Relaxed surfaces of Ca2Fe2Ni15 (R-3m)

Miller indices refer to the conventional cell with roughly a = 8.3 Å, c = 12.2 Å. A slab's termination, or an adsorbate's site, needn't be the most stable one. Unless it was free, the lattice is the bulk crystal's, which may come from another functional.

A (10-11) slab (4 Ca, 4 Fe and 30 Ni atoms, net moment 30.3 μB), relaxed in r2SCAN with the first 13 atoms held:
38
Lattice="6.235 0 0 -0.7491 6.1898 0 0 0 26.3778" pbc="T T F"
Ni 0.86 0.859 11.441
Ni 4.737 5.233 11.441
Ni -0.325 3.003 11.737
Ni 2.465 6.152 11.737
Ca 2.813 3.032 11.763
Ni 5.111 0.996 12.714
Ni 0.773 2.03 13.69
Ca 0.425 5.149 13.664
Ni 3.564 5.178 13.69
Ni 3.128 1.133 13.986
Ni 4.737 2.948 13.986
Ni 2.465 3.341 14.868
Fe 5.475 0.674 15.203
Ca 1.175 4.484 7.431
Ni 1.473 1.354 7.634
Ni 4.319 4.565 7.634
Ni 3.94 0.495 7.9
Ni 5.468 2.219 7.9
Ni 3.182 2.706 8.674
Fe -0.743 6.184 9.035
Ni 2.385 0.683 9.637
Ni 0.862 2.506 9.65
Ni 5.095 3.74 9.637
Ni 3.102 5.033 9.65
Fe 4.756 1.311 10.227
Ni 0.769 4.845 10.54
Ni 1.613 1.321 15.78
Ni 0.146 3.154 15.792
Ni 4.368 4.43 15.78
Ni 2.372 5.666 15.792
Fe 3.972 2.006 16.383
Ni 0.056 5.476 16.727
Ni 0.088 1.491 17.551
Ni 4.016 5.923 17.551
Ni 2.465 0.65 17.813
Ni 5.137 3.664 17.813
Ca 2.036 3.721 18.084
Ni 4.3 1.715 18.742

A (11-20) slab (6 Ca, 6 Fe and 45 Ni atoms, net moment 45.7 μB), relaxed in r2SCAN with the first 19 atoms held:
57
Lattice="6.235 0 0 1.4982 9.2112 0 0 0 26.2137" pbc="T T F"
Ca 4.312 1.422 11.645
Ni 1.173 1.462 11.645
Fe 6.246 3.726 11.645
Ni 3.867 4.606 11.645
Fe 1.487 5.485 11.645
Ni 6.56 7.749 11.645
Ca 3.422 7.789 11.645
Ni 2.358 3.255 12.858
Ni 5.375 5.956 12.858
Ni 0 0 13.356
Ni 2.271 0.881 13.749
Ni 0.375 2.303 13.713
Ni 4.713 3.724 13.677
Ni 3.02 5.487 13.677
Ni 1.124 6.908 13.713
Ni 5.462 8.33 13.749
Ni 0.749 4.606 14.071
Ni 4.626 1.351 14.568
Ni 3.107 7.861 14.568
Ni 3.117 0 7.454
Ca 2.698 3.149 7.478
Ca 5.035 6.062 7.478
Ni 5.936 3.074 7.579
Ni 1.797 6.137 7.579
Fe 0.74 0.896 7.738
Fe 6.993 8.315 7.738
Ni 4.638 1.305 8.626
Ni 3.095 7.906 8.626
Ni 0.749 4.606 9.19
Ni 2.31 0.906 9.532
Ni 5.423 8.305 9.532
Ni 6.57 2.313 9.638
Ni 4.693 3.729 9.557
Ni 3.04 5.482 9.557
Ni 1.163 6.898 9.638
Ni 0 0 10.014
Ni 2.353 3.275 10.42
Ni 5.38 5.936 10.42
Fe 0.743 0.891 15.747
Ca 2.664 3.201 15.693
Ca 5.069 6.01 15.693
Fe 6.99 8.32 15.747
Ni 3.117 0 15.8
Ni 5.808 3.141 15.787
Ni 1.925 6.07 15.787
Ni 4.517 1.479 17.167
Ni 3.217 7.732 17.167
Ni 0.749 4.606 17.56
Ni 2.253 0.834 17.791
Ni 0.426 2.31 17.813
Ni 4.753 3.806 17.812
Ni 2.98 5.405 17.812
Ni 7.307 6.901 17.813
Ni 5.48 8.377 17.791
Ni 0 0 17.866
Ni 2.579 3.111 18.356
Ni 5.154 6.101 18.356

A (01-12) slab (6 Ca, 6 Fe and 45 Ni atoms, net moment 46.1 μB), relaxed in r2SCAN with the first 19 atoms held:
57
Lattice="6.235 0 0 0 8.2709 0 0 0 27.9958" pbc="T T F"
Ni 5.111 2.068 12.116
Ni 5.111 6.203 12.116
Ca 2.813 4.135 12.996
Ni 5.91 4.135 12.957
Ni 3.128 1.213 13.068
Ni 3.128 7.058 13.068
Fe 5.475 0 13.539
Ni 0.773 2.032 13.537
Ni 0.773 6.239 13.537
Ni 1.619 0 14.418
Ni 4.737 2.425 14.418
Ni 4.737 5.846 14.418
Fe 3.999 0 15.298
Ni 2.465 2.032 15.299
Ni 2.465 6.239 15.299
Ni 0.11 1.213 15.769
Ca 0.425 4.135 15.841
Ni 0.11 7.058 15.769
Ni 3.564 4.135 15.88
Ni 5.891 2.087 7.57
Ni 5.891 6.184 7.57
Ca 3.484 0 8.22
Ni 0.365 0 8.463
Ni 3.934 2.953 8.574
Ni 3.934 5.318 8.574
Fe 0.058 4.135 8.829
Ni 1.512 2.065 9.014
Ni 1.512 6.205 9.014
Ni 5.476 1.684 9.797
Ni 2.341 4.135 9.79
Ni 5.476 6.587 9.797
Ni 3.207 2.098 10.699
Fe 4.81 4.135 10.667
Ni 3.207 6.173 10.699
Ca 1.184 0 11.248
Ni 0.857 2.926 11.195
Ni 0.857 5.345 11.195
Ni 4.308 0 11.262
Ni 4.366 2.059 16.737
Ni 4.366 6.212 16.737
Ca 2.064 0 17.552
Ni 5.157 0 17.591
Ni 2.387 2.927 17.64
Ni 2.387 5.344 17.64
Ni 0.042 2.084 18.125
Fe 4.674 4.135 18.134
Ni 0.042 6.187 18.125
Ni 0.908 4.135 19.044
Ni 3.988 1.749 19.113
Ni 3.988 6.522 19.113
Ni 1.735 2.035 19.791
Ni 1.735 6.235 19.791
Fe 3.177 4.135 19.897
Ni 2.819 0 20.201
Ni 5.553 2.975 20.21
Ni 5.553 5.296 20.21
Ca 5.936 0 20.54

A (11-23) slab (8 Ca, 8 Fe and 60 Ni atoms, net moment 61.7 μB), relaxed in r2SCAN with the first 27 atoms held:
76
Lattice="6.235 0 0 -0.7491 13.2337 0 0 0 27.0317" pbc="T T F"
Ni 1.522 3.268 11.958
Ca 1.174 9.852 11.971
Ni 4.313 9.865 12.008
Ni 0.424 1.094 12.145
Ni 2.368 5.48 12.077
Ni 5.111 12.097 12.077
Ca 3.563 1.108 12.182
Ni 3.215 7.691 12.196
Ni 5.486 3.206 12.921
Fe 4.748 5.786 12.901
Ni 0.86 7.087 12.921
Ni 3.128 11.626 13.267
Ni 0.773 12.558 13.422
Ni 5.111 8.22 13.516
Ni 3.215 3.882 13.61
Ni 0.86 4.813 13.765
Ni 5.486 0 14.111
Ni 3.128 9.353 14.111
Fe 5.475 10.654 14.131
Ca 1.174 2.098 14.849
Ni 0.773 8.748 14.836
Ni 4.313 2.112 14.886
Ni 5.111 4.343 14.955
Ni -0.325 6.574 15.024
Ni 1.619 10.96 14.955
Ca 2.813 6.588 15.061
Ni 2.465 13.171 15.074
Ni 4.67 0.698 7.676
Ni 2.219 1.599 7.806
Ni -0.016 2.171 8.397
Fe 0.08 12.884 8.415
Ni 3.976 11.746 8.496
Ca 1.955 4.515 8.976
Ni 3.132 0.002 9.234
Ni 5.113 4.381 9.189
Ni -0.321 6.602 9.235
Ca 3.534 8.773 9.173
Ni 1.526 10.996 9.201
Ni 3.928 2.275 9.348
Ni 0.41 8.889 9.422
Fe 5.548 0.312 10.036
Ni 5.512 10.91 9.971
Ni 1.628 1.663 10.077
Ni 3.935 6.138 10.437
Ni 5.851 2.747 10.645
Ni 1.52 7.127 10.581
Ni 3.21 11.61 10.759
Ni 0.847 12.588 10.903
Ni 3.841 3.866 11.227
Fe 0.014 5.177 11.236
Ni 5.462 7.774 11.222
Ni 4.756 8.658 15.82
Fe 3.977 11.268 15.793
Ni 0.145 12.577 15.805
Ni 3.129 3.858 16.112
Ni 0.78 4.823 16.272
Ni 5.121 0.469 16.388
Ni 2.468 9.328 16.458
Ni 0.052 10.301 16.595
Ni 3.115 1.556 16.959
Fe 5.423 2.918 17.005
Ni 4.73 5.542 16.984
Ni 0.805 0.946 17.694
Ni 3.611 7.575 17.677
Ni 1.608 3.213 17.803
Ni 4.306 9.856 17.802
Ni 5.114 12.067 17.841
Ni 2.459 5.433 17.86
Ca 0.485 7.665 17.893
Ca 2.034 11.939 18.05
Ni 4.755 1.04 18.637
Ni 0.032 4.758 18.566
Fe 3.914 3.564 18.663
Ni 2.516 1.616 19.232
Ni 4.323 5.915 19.212
Ni 0.064 2.538 19.352
